Relaxed structures from a DFT study of these cases:
- bulk wurtzite Al0.67Sc0.33N; ordered alloy with zigzag chains of the rarer cation, stress-free
- bulk fcc Pt; stress-free
- a shorted capacitor of wurtzite Al0.67Sc0.33N (0001) between Pt(111) electrodes; 16 cation planes thick, ordered alloy with zigzag chains of the rarer cation, fcc Pt strained to fit the film, abrupt single-domain model

They can include metastable forms, forms that only their symmetry keeps from distorting, and reference structures, such as a clean host or a free molecule. Many lattices were held, and may come from another functional. Learned potentials proposed many of the starting structures, and made any amorphous part.

A periodic stack of film and electrode (32 Al, 48 N, 20 Pt and 16 Sc atoms), relaxed in r2SCAN+rVV10 with its third lattice vector free:
116
Lattice="5.6364 0 0 -2.8182 4.9051 0 0.283 1.7012 51.3303" pbc="T T T"
N 3.017 1.807 1.862
N 0.199 3.157 1.863
N 2.791 4.935 1.968
Al -0.832 1.696 2.435
Al 1.987 3.268 2.434
Sc -0.775 4.935 2.366
N -0.906 1.801 4.321
N 1.912 3.164 4.321
N -0.687 4.935 4.525
Al 2.949 1.714 4.919
Al 0.131 3.251 4.919
Sc 2.865 4.935 4.863
N 3.026 1.814 6.802
N 0.208 3.15 6.802
N 2.791 4.934 7.018
Sc -0.75 4.934 7.318
Al 4.8 1.714 7.413
Al 1.982 3.248 7.414
N 4.723 1.814 9.292
N 1.904 3.148 9.292
N -0.675 4.934 9.482
Sc 2.868 4.934 9.796
Al 2.947 1.71 9.898
Al 0.129 3.252 9.898
N 3.024 1.811 11.776
N 0.205 3.152 11.776
N 2.79 4.934 11.963
Sc -0.757 4.934 12.286
Al 4.801 1.709 12.378
Al 1.983 3.254 12.378
N 4.726 1.812 14.258
N 1.909 3.152 14.257
N -0.676 4.934 14.45
Sc 2.87 4.934 14.77
Al 2.949 1.711 14.859
Al 0.131 3.253 14.859
N 3.027 1.813 16.738
N 0.209 3.152 16.738
N 2.793 4.936 16.932
Sc -0.752 4.935 17.25
Al 4.804 1.712 17.34
Al 1.986 3.254 17.341
N 4.728 1.815 19.22
N 1.909 3.154 19.22
N -0.674 4.937 19.413
Sc 2.871 4.937 19.731
Al 2.951 1.714 19.823
Al 0.133 3.255 19.823
N 3.027 1.816 21.703
N 0.209 3.154 21.703
N 2.792 4.938 21.896
Sc -0.753 4.938 22.214
Al 4.804 1.715 22.307
Al 1.986 3.256 22.307
N 4.728 1.816 24.188
N 1.91 3.155 24.188
N -0.674 4.938 24.379
Sc 2.872 4.938 24.699
Al 2.951 1.714 24.793
Al 0.133 3.257 24.793
N 3.027 1.815 26.674
N 0.209 3.157 26.674
N 2.795 4.938 26.865
Sc -0.753 4.938 27.19
Al 4.806 1.714 27.278
Al 1.987 3.258 27.277
N 4.73 1.815 29.158
N 1.912 3.156 29.157
N -0.674 4.938 29.361
Sc 2.87 4.938 29.678
Al 2.954 1.718 29.765
Al 0.136 3.254 29.765
N 3.033 1.82 31.644
N 0.216 3.149 31.644
N 2.792 4.937 31.846
Sc -0.745 4.937 32.141
Al 4.806 1.716 32.255
Al 1.989 3.253 32.257
N 4.732 1.817 34.136
N 1.915 3.15 34.138
N -0.661 4.935 34.292
Sc 2.891 4.938 34.621
Al 2.953 1.701 34.735
Al 0.133 3.264 34.735
N 3.023 1.8 36.62
N 0.205 3.16 36.62
N 2.784 4.937 36.773
Al 4.806 1.7 37.232
Al 1.993 3.265 37.218
Sc -0.76 4.93 37.242
Pt 1.774 2.587 39.639
Pt 4.581 2.558 39.621
Pt 3.173 5.033 39.625
Pt 0.375 5.024 39.695
Pt 0.351 1.735 41.93
Pt 3.171 1.746 41.946
Pt -1.055 4.2 41.928
Pt 1.78 4.19 41.957
Pt 0.365 3.387 44.16
Pt 3.201 3.381 44.165
Pt -1.028 5.848 44.183
Pt 1.785 5.821 44.18
Pt 4.556 2.546 46.366
Pt 1.812 2.629 46.392
Pt 0.388 5.027 46.44
Pt 3.254 4.969 46.372
Pt 0.368 1.734 48.405
Pt -0.945 4.056 48.712
Pt 1.875 4.311 48.714
Pt 3.02 1.715 48.805
N -0.664 3.581 50.731
N 2.155 4.786 50.732
N 2.51 1.731 50.911
Sc 0.355 1.731 51.066
Al 3.23 3.399 51.312
Al 0.411 4.966 51.315
